Relaxed point defects in LaNdThAl6 (P-6m2)

Each is one defect in a periodic cell, named by the atoms that it adds and removes. Nearby atoms may have rearranged, and its site needn't be the most stable one. Unless it was free, the lattice is the bulk crystal's, which may come from another functional.

One interstitial H atom (Al12HLa2Nd2Th2), relaxed in r2SCAN with the lattice free:
19
Lattice="7.6761 0.0004 -0.0003 3.8377 -6.6492 0.0003 0.0003 0.0005 -8.5238" pbc="T T T"
Al 2.622 -4.464 -6.526
Al 5.219 -4.464 -6.489
Al 1.338 -2.245 -6.496
Al 5.166 -0.051 -6.5
Al 6.466 -2.265 -6.449
Al 2.639 -0.032 -6.448
H 2.575 -4.452 -4.627
La 3.878 -6.639 -4.337
Th 7.815 -4.467 -4.338
Nd 3.876 -2.301 -4.337
Al 5.202 -4.462 -2.195
Al 1.348 -2.259 -2.205
Al 6.467 -2.266 -2.222
Al 2.641 -0.029 -2.222
Al 5.174 -0.036 -2.195
Al 2.62 -4.463 -2.09
Th 7.72 -4.469 -0.065
Nd 3.923 -2.231 -0.067
La 0.084 -0.057 -0.069
